Relaxed surfaces of Sb4Al4Ge3SiO24 (Pmm2)

Miller indices refer to the conventional cell with roughly a = 6.3 Å, b = 6.3 Å, c = 8.8 Å. A slab's termination, or an adsorbate's site, needn't be the most stable one. Unless it was free, the lattice is the bulk crystal's, which may come from another functional.

A (110) slab (12 Al, 9 Ge, 72 O, 12 Sb and 3 Si atoms), relaxed in r2SCAN+rVV10 with the first 40 atoms held:
108
Lattice="8.7697 0 0 0 8.9154 0 0 0 27.2337" pbc="T T F"
O 1.5 5.375 11.178
O 2.863 3.113 11.6
O 5.89 3.114 11.599
O 2.788 7.541 11.629
O 5.882 7.573 11.598
O 0.002 3.063 11.65
O 0.078 7.501 11.67
Ge 1.452 2.226 12.487
Sb 4.38 2.226 12.487
Al 7.312 2.226 12.487
Si 1.448 6.683 12.487
Sb 4.355 6.683 12.487
Al 7.333 6.683 12.487
O 0.002 1.389 13.323
O 2.788 5.826 13.344
O 0.078 5.866 13.304
O 2.863 1.339 13.373
O 5.89 1.337 13.375
O 5.882 5.794 13.376
O 1.509 3.559 13.821
O 7.263 3.573 13.834
O 1.5 7.991 13.795
O 7.261 8.026 13.83
O 4.37 3.62 13.882
O 4.38 8.076 13.879
Sb 0.016 4.454 14.716
Al 2.906 4.454 14.716
Ge 5.836 4.454 14.716
Sb 0.018 8.912 14.716
Al 2.911 8.912 14.716
Ge 5.843 8.912 14.716
O 4.37 5.287 15.549
O 4.38 0.832 15.552
O 1.5 0.917 15.636
O 7.261 0.882 15.601
O 1.509 5.348 15.61
O 7.263 5.335 15.597
O 5.882 3.114 16.055
O 2.863 7.569 16.058
O 5.89 7.57 16.056
O 5.887 2.811 7.015
O 2.861 7.348 6.98
O 5.895 7.265 6.994
O 2.744 2.887 7.112
O 0.02 7.34 7.059
O 0.14 2.902 7.196
Sb 4.355 2.253 8.014
Al 7.39 2.355 7.999
Sb 4.385 6.708 7.998
Ge 1.416 6.823 7.977
Al 7.353 6.782 7.994
Si 1.413 2.396 8.108
O 5.871 1.195 8.838
O 0.082 1.312 8.815
O 2.792 1.254 8.824
O 0.001 5.735 8.788
O 2.856 5.672 8.781
O 5.883 5.657 8.833
O 1.516 3.506 9.408
O 7.256 3.521 9.406
O 4.371 3.564 9.446
O 1.522 7.968 9.395
O 4.359 8.014 9.44
O 7.265 7.977 9.394
Ge 5.833 4.445 10.248
Ge 5.833 8.899 10.249
Sb 0.003 4.475 10.265
Al 2.916 4.465 10.256
Sb 0.014 8.909 10.258
Al 2.911 8.905 10.255
O 4.37 0.826 11.084
O 1.516 0.891 11.149
O 7.254 0.871 11.135
O 4.374 5.302 11.074
O 7.244 5.347 11.141
O 0.066 3.037 16.123
O 2.781 3.076 16.078
O 0.001 7.529 16.136
Si 1.443 2.21 16.93
Sb 4.348 2.23 16.936
Al 7.328 2.224 16.929
Ge 1.454 6.674 16.962
Sb 4.38 6.691 16.954
Al 7.316 6.687 16.961
O 0.063 1.352 17.718
O 2.783 1.313 17.765
O 5.895 1.298 17.767
O 2.871 5.744 17.816
O 5.91 5.753 17.798
O 8.766 5.788 17.774
O 1.487 3.387 18.258
O 7.25 3.43 18.384
O 4.382 3.497 18.402
O 1.503 7.881 18.382
O 7.253 7.926 18.412
O 4.377 7.986 18.405
Sb 0.01 0.058 19.175
Al 2.951 0.13 19.177
Ge 5.797 0.177 19.195
Sb 0.029 4.426 19.161
Al 2.992 4.524 19.188
Ge 5.825 4.589 19.21
O 4.394 0.72 20.091
O 4.429 5.103 20.124
O 1.507 0.605 20.201
O 7.247 0.727 20.17
O 1.535 4.926 20.196
O 7.282 5.084 20.194

A (100) slab (8 Al, 6 Ge, 48 O, 8 Sb and 2 Si atoms), relaxed in r2SCAN+rVV10 with the first 30 atoms held:
72
Lattice="6.305 0 0 0 8.7697 0 0 0 26.3017" pbc="T T F"
O 1.183 0.002 11.557
Sb 3.152 0.018 11.557
O 5.122 0.002 11.557
Ge 0 1.452 11.557
O 1.254 2.863 11.557
Al 3.152 2.911 11.557
O 5.051 2.863 11.557
Sb 0 4.38 11.557
Ge 3.152 5.843 11.557
O 1.256 5.89 11.557
O 5.049 5.89 11.557
Al 0 7.312 11.557
O 3.152 4.38 12.739
O 3.152 7.261 12.809
O 3.152 1.5 12.858
O 0 1.509 13.443
O 0 4.37 13.53
O 0 7.263 13.462
Sb 0 0.016 14.708
O 1.997 0.078 14.708
O 4.308 0.078 14.708
Si 3.152 1.448 14.708
O 1.94 2.788 14.708
O 4.365 2.788 14.708
Al 0 2.906 14.708
Sb 3.152 4.355 14.708
Ge 0 5.836 14.708
O 1.895 5.882 14.708
O 4.41 5.882 14.708
Al 3.152 7.333 14.708
O 0 1.515 7.113
O 0 7.279 7.091
O 0 4.385 7.185
Al 0 2.928 8.224
Ge 0 5.829 8.185
O 1.966 5.917 8.222
O 4.339 5.917 8.222
Sb 0 0.036 8.27
O 2.047 0.107 8.33
O 4.258 0.107 8.33
O 1.99 2.757 8.275
O 4.315 2.757 8.275
Sb 3.152 4.364 8.436
Al 3.152 7.367 8.508
Si 3.152 1.432 8.591
O 0 4.378 9.589
O 0 7.271 9.604
O 0 1.499 9.675
O 3.152 1.521 10.279
O 3.152 7.262 10.307
O 3.152 4.379 10.359
O 0 4.368 15.904
O 0 1.527 15.968
O 0 7.265 15.956
O 3.152 1.483 16.523
O 3.152 7.266 16.638
O 3.152 4.381 16.677
Ge 0 1.444 17.757
Sb 0 4.404 17.828
Al 0 7.344 17.761
O 1.134 0.018 17.984
Sb 3.152 0.036 17.952
O 5.171 0.018 17.984
O 1.199 2.858 18.049
O 5.106 2.858 18.049
Al 3.152 2.968 18.04
O 1.19 5.931 18.036
O 5.115 5.931 18.036
Ge 3.152 5.847 18.083
O 3.152 1.524 19.101
O 3.152 4.418 19.093
O 3.152 7.295 19.159

A (010) slab (8 Al, 6 Ge, 48 O, 8 Sb and 2 Si atoms), relaxed in r2SCAN+rVV10 with the first 30 atoms held:
72
Lattice="6.3032 0 0 0 8.7697 0 0 0 26.2511" pbc="T T F"
O 1.246 1.507 11.55
Al 3.152 1.458 11.55
O 5.057 1.507 11.55
Ge 0 2.934 11.55
O 1.179 4.4 11.55
Sb 3.152 4.39 11.55
O 5.124 4.4 11.55
Al 0 5.863 11.55
O 1.265 7.261 11.55
Ge 3.152 7.318 11.55
O 5.038 7.261 11.55
Sb 0 8.753 11.55
O 3.152 8.768 12.733
O 3.152 2.88 12.806
O 3.152 5.906 12.804
O 0 2.888 13.445
O 0 5.981 13.49
O 0 8.692 13.547
Al 0 1.437 14.702
O 1.899 1.509 14.702
O 4.404 1.509 14.702
Ge 3.152 2.927 14.702
Sb 0 4.415 14.702
O 1.969 4.39 14.702
O 4.334 4.39 14.702
Al 3.152 5.859 14.702
Si 0 7.321 14.702
O 1.85 7.27 14.702
O 4.453 7.27 14.702
Sb 3.152 8.752 14.702
O 0 2.886 7.122
O 0 5.989 7.163
O 0 8.647 7.243
Al 0 1.408 8.171
O 1.951 1.528 8.202
O 4.352 1.528 8.202
O 1.928 7.235 8.246
O 4.375 7.235 8.246
Si 0 7.326 8.233
Sb 0 4.397 8.26
O 2.018 4.382 8.263
O 4.285 4.382 8.263
Sb 3.152 8.744 8.429
Ge 3.152 2.948 8.5
Al 3.152 5.832 8.497
O 0 5.962 9.585
O 0 8.696 9.567
O 0 2.907 9.66
O 3.152 2.866 10.295
O 3.152 5.902 10.297
O 3.152 0.008 10.351
O 0 2.868 15.937
O 0 5.99 15.915
O 0 8.692 15.862
O 3.152 2.893 16.588
O 3.152 5.902 16.65
O 3.152 8.762 16.675
Ge 0 2.95 17.726
Al 0 5.834 17.725
Sb 0 8.747 17.793
O 1.133 4.382 17.945
O 5.171 4.382 17.945
Al 3.152 1.433 18.046
O 1.197 1.529 18.009
O 5.106 1.529 18.009
Sb 3.152 4.373 17.985
O 1.192 7.233 18.047
O 5.112 7.233 18.047
Ge 3.152 7.327 18.084
O 3.152 2.875 19.125
O 3.152 8.756 19.095
O 3.152 5.884 19.179

A (100) slab (12 Al, 9 Ge, 72 O, 12 Sb and 3 Si atoms), relaxed in r2SCAN+rVV10 with the first 42 atoms held:
108
Lattice="6.305 0 0 0 8.7697 0 0 0 32.6049" pbc="T T F"
O 3.152 4.38 12.739
O 3.152 7.261 12.809
O 3.152 1.5 12.858
O 0 1.509 13.443
O 0 4.37 13.53
O 0 7.263 13.462
Sb 0 0.016 14.708
O 1.997 0.078 14.708
O 4.308 0.078 14.708
Si 3.152 1.448 14.708
O 1.94 2.788 14.708
O 4.365 2.788 14.708
Al 0 2.906 14.708
Sb 3.152 4.355 14.708
Ge 0 5.836 14.708
O 1.895 5.882 14.708
O 4.41 5.882 14.708
Al 3.152 7.333 14.708
O 0 4.37 15.887
O 0 1.509 15.974
O 0 7.263 15.954
O 3.152 1.5 16.558
O 3.152 7.261 16.608
O 3.152 4.38 16.678
O 1.183 0.002 17.86
Sb 3.152 0.018 17.86
O 5.122 0.002 17.86
Ge 0 1.452 17.86
O 1.254 2.863 17.86
Al 3.152 2.911 17.86
O 5.051 2.863 17.86
Sb 0 4.38 17.86
Ge 3.152 5.843 17.86
O 1.256 5.89 17.86
O 5.049 5.89 17.86
Al 0 7.312 17.86
O 3.152 4.38 19.043
O 3.152 7.261 19.113
O 3.152 1.5 19.162
O 0 1.509 19.746
O 0 4.37 19.833
O 0 7.263 19.766
O 0 1.518 7.085
O 0 7.281 7.059
O 0 4.384 7.154
Ge 0 5.829 8.145
Sb 0 0.038 8.236
Al 0 2.93 8.195
O 1.964 5.916 8.226
O 4.341 5.916 8.226
O 2.044 0.108 8.337
O 4.261 0.108 8.337
O 1.989 2.759 8.287
O 4.316 2.759 8.287
Sb 3.152 4.363 8.459
Al 3.152 7.369 8.535
Si 3.152 1.431 8.623
O 0 1.504 9.647
O 0 4.377 9.557
O 0 7.273 9.57
O 3.152 1.514 10.306
O 3.152 7.266 10.328
O 3.152 4.379 10.376
O 1.196 -0.001 11.548
O 5.109 -0.001 11.548
Ge 0 1.457 11.499
Sb 0 4.381 11.509
O 1.27 5.897 11.549
O 5.035 5.897 11.549
Al 0 7.314 11.467
Sb 3.152 0.01 11.613
O 1.267 2.865 11.564
Al 3.152 2.92 11.611
O 5.038 2.865 11.564
Ge 3.152 5.842 11.59
Sb 0 0.015 20.969
O 1.983 0.068 21.012
O 4.322 0.068 21.012
O 1.926 2.79 21.006
O 4.379 2.79 21.006
Al 0 2.912 20.97
Ge 0 5.838 20.974
O 1.881 5.885 21.021
O 4.424 5.885 21.021
Si 3.152 1.449 21.069
Sb 3.152 4.351 21.057
Al 3.152 7.331 21.078
O 0 1.525 22.249
O 0 4.368 22.191
O 0 7.271 22.241
O 3.152 1.481 22.841
O 3.152 4.38 23.012
O 3.152 7.267 22.972
Ge 0 1.447 24.032
Al 0 7.347 24.039
Sb 0 4.406 24.108
O 1.136 0.022 24.282
Sb 3.152 0.037 24.285
O 5.169 0.022 24.282
O 1.2 2.862 24.344
O 5.105 2.862 24.344
O 1.192 5.932 24.338
O 5.113 5.932 24.338
Al 3.152 2.977 24.378
Ge 3.152 5.852 24.422
O 3.152 1.529 25.425
O 3.152 4.423 25.429
O 3.152 7.3 25.493
